Relaxed surfaces of VMnGa5 (P4/mbm)

Miller indices refer to the conventional cell with roughly a = 8.9 Å, c = 5.3 Å. A slab's termination, or an adsorbate's site, needn't be the most stable one. Unless it was free, the lattice is the bulk crystal's, which may come from another functional.

A (110) slab (40 Ga, 8 Mn and 8 V atoms), relaxed in r2SCAN:
56
Lattice="5.4851 0 0 0 12.4042 0 0 0 25.482" pbc="T T F"
Ga 1.365 7.907 7.049
Ga 4.121 7.907 7.049
Ga 1.365 10.699 7.049
Ga 4.121 10.699 7.049
V 0 3.101 7.402
Mn 2.743 3.101 7.453
Ga 1.397 0.859 7.933
Ga 4.088 0.859 7.933
Ga 1.397 5.343 7.933
Ga 4.088 5.343 7.933
Ga 1.382 9.303 9.34
Ga 4.104 9.303 9.34
V 0 7.009 9.544
V 0 11.597 9.544
Ga 1.343 3.101 9.634
Ga 4.142 3.101 9.634
Mn 2.743 7.001 9.641
Mn 2.743 11.605 9.641
Ga 1.349 0.89 11.133
Ga 4.136 0.89 11.133
Ga 1.349 5.312 11.133
Ga 4.136 5.312 11.133
Ga 1.375 7.93 11.76
Ga 4.11 7.93 11.76
Ga 1.375 10.677 11.76
Ga 4.11 10.677 11.76
V 0 3.101 11.864
Mn 2.743 3.101 11.872
V 0 9.303 13.618
Mn 2.743 9.303 13.61
Ga 1.375 1.728 13.722
Ga 4.11 1.728 13.722
Ga 1.375 4.475 13.722
Ga 4.11 4.475 13.722
Ga 1.349 7.092 14.349
Ga 4.136 7.092 14.349
Ga 1.349 11.514 14.349
Ga 4.136 11.514 14.349
Mn 2.743 0.799 15.84
Mn 2.743 5.403 15.84
Ga 1.343 9.303 15.848
Ga 4.142 9.303 15.848
V 0 0.807 15.937
V 0 5.395 15.937
Ga 1.382 3.101 16.143
Ga 4.104 3.101 16.143
Ga 1.397 7.061 17.55
Ga 4.088 7.061 17.55
Ga 1.397 11.545 17.55
Ga 4.088 11.545 17.55
Mn 2.743 9.303 18.029
V 0 9.303 18.08
Ga 1.364 1.706 18.434
Ga 4.121 1.706 18.434
Ga 1.364 4.496 18.434
Ga 4.121 4.496 18.434
